Relaxed crystal structures

SrCr2O4 (Fd-3m), relaxed in r2SCAN+U:
{"group": "Fd-3m", "origin": 2, "cell": {"a": 8.883}, "sites": [["Sr", "8a", 0.125, 0.125, 0.125], ["Cr", "16d", 0.5, 0.5, 0.5], ["O", "32e", 0.2731, 0.2731, 0.2731]]}

TlCr2O4 (Fd-3m), relaxed in r2SCAN+U:
{"group": "Fd-3m", "origin": 2, "cell": {"a": 8.825}, "sites": [["Tl", "8a", 0.125, 0.125, 0.125], ["Cr", "16d", 0.5, 0.5, 0.5], ["O", "32e", 0.2728, 0.2728, 0.2728]]}

LiCrO2 (R-3m), relaxed in HSE06:
{"group": "R-3m", "cell": {"a": 2.892, "c": 14.372}, "sites": [["Li", "3a", 0, 0, 0], ["Cr", "3b", 0, 0, 0.5], ["O", "6c", 0, 0, 0.2417]]}

Li3Cr2O5 (P-1), relaxed in r2SCAN+U:
{"group": "P-1", "cell": {"a": 4.985, "b": 5.789, "c": 6.47, "alpha": 103.34, "beta": 82.6, "gamma": 73.74}, "sites": [["Cr", "2i", 0.3932, 0.1968, 0.192], ["Cr", "2i", 0.7994, 0.3986, 0.4006], ["Li", "1a", 0, 0, 0], ["Li", "1c", 0, 0.5, 0], ["Li", "2i", 0.2062, 0.0997, 0.6041], ["Li", "2i", 0.6113, 0.3027, 0.81], ["O", "2i", 0.1095, 0.0799, 0.3038], ["O", "2i", 0.326, 0.1406, 0.9136], ["O", "2i", 0.497, 0.2588, 0.4834], ["O", "2i", 0.6807, 0.3443, 0.1229], ["O", "2i", 0.8984, 0.4643, 0.6981]]}

Li3Cr2O5 (C2/m), relaxed in r2SCAN+U:
{"group": "C2/m", "cell": {"a": 4.999, "b": 14.424, "c": 5.022, "beta": 109.44}, "sites": [["Li", "2a", 0, 0, 0], ["Cr", "4g", 0, 0.1962, 0], ["Cr", "4g", 0, 0.4027, 0], ["Li", "4h", 0, 0.095, 0.5], ["Li", "4h", 0, 0.2993, 0.5], ["Li", "2d", 0, 0.5, 0.5], ["O", "4i", 0.7216, 0, 0.2325], ["O", "8j", 0.2537, 0.107, 0.2246], ["O", "8j", 0.2411, 0.3006, 0.2225]]}
